Relaxed crystal structures

SbTe2 (C2/m), relaxed in r2SCAN+rVV10:
{"group": "C2/m", "cell": {"a": 18.061, "b": 4.273, "c": 6.14, "beta": 122.56}, "sites": [["Sb", "4i", 0.3192, 0, 0.8658], ["Te", "4i", 0.3266, 0, 0.3553], ["Te", "4i", 0.9637, 0, 0.1485]]}

AsTe2 (C2/m), relaxed in r2SCAN+rVV10:
{"group": "C2/m", "cell": {"a": 17.443, "b": 4.036, "c": 5.909, "beta": 121.84}, "sites": [["As", "4i", 0.3189, 0, 0.881], ["Te", "4i", 0.3197, 0, 0.3444], ["Te", "4i", 0.9623, 0, 0.1531]]}

BiTe2 (C2/m), relaxed in r2SCAN+rVV10:
{"group": "C2/m", "cell": {"a": 17.258, "b": 4.449, "c": 6.324, "beta": 114.26}, "sites": [["Bi", "4i", 0.3449, 0, 0.9349], ["Te", "4i", 0.2916, 0, 0.3134], ["Te", "4i", 0.9807, 0, 0.1943]]}

AsTe2 (C2), relaxed in r2SCAN+rVV10:
{"group": "C2", "cell": {"a": 16.403, "b": 4.354, "c": 6.086, "beta": 117.27}, "sites": [["As", "4c", 0.3378, 0.09, 0.9525], ["Te", "4c", 0.3008, -0.0211, 0.3185], ["Te", "4c", 0.9774, -0.0232, 0.1918]]}

AsTe2 (C2), relaxed in r2SCAN+rVV10:
{"group": "C2", "cell": {"a": 14.623, "b": 4.341, "c": 6.029, "beta": 107.83}, "sites": [["As", "4c", 0.3485, 0.1, 0.2134], ["Te", "4c", 0.2932, -0.0073, 0.7653], ["Te", "4c", 0.9939, -0.0129, 0.2402]]}

SbAsTe4 (P21), relaxed in r2SCAN+rVV10:
{"group": "P2_1", "cell": {"a": 15.345, "b": 4.343, "c": 6.133, "beta": 108.98}, "sites": [["As", "2a", 0.0967, 0.1, 0.2061], ["Te", "2a", 0.0344, -0.0032, 0.7626], ["Te", "2a", 0.2342, 0.4942, 0.2091], ["Sb", "2a", 0.6064, 0.4383, 0.2435], ["Te", "2a", 0.5384, 0.416, 0.7625], ["Te", "2a", 0.7479, -0.0876, 0.2283]]}

BiTe2 (C2/m), relaxed in r2SCAN+rVV10:
{"group": "C2/m", "cell": {"a": 15.948, "b": 4.446, "c": 6.249, "beta": 108.87}, "sites": [["Bi", "4i", 0.3546, 0, 0.2459], ["Te", "4i", 0.2847, 0, 0.757], ["Te", "4i", 0.9941, 0, 0.2173]]}

SbTe2 (C2/m), relaxed in r2SCAN:
{"group": "C2/m", "cell": {"a": 16.048, "b": 4.375, "c": 6.34, "beta": 109.71}, "sites": [["Sb", "4i", 0.3547, 0, 0.2293], ["Te", "4i", 0.2813, 0, 0.7625], ["Te", "4i", 0.9903, 0, 0.2099]]}

Sb2Te3Se (P-1), relaxed in r2SCAN+rVV10:
{"group": "P-1", "cell": {"a": 8.045, "b": 8.49, "c": 6.118, "alpha": 92.27, "beta": 108.82, "gamma": 74.1}, "sites": [["Sb", "2i", 0.1912, 0.8418, 0.236], ["Sb", "2i", 0.2119, 0.3277, 0.2337], ["Se", "2i", 0.0689, 0.8487, 0.7882], ["Te", "2i", 0.0806, 0.3472, 0.7515], ["Te", "2i", 0.4921, 1.0066, 0.2324], ["Te", "2i", 0.4822, 0.511, 0.2313]]}
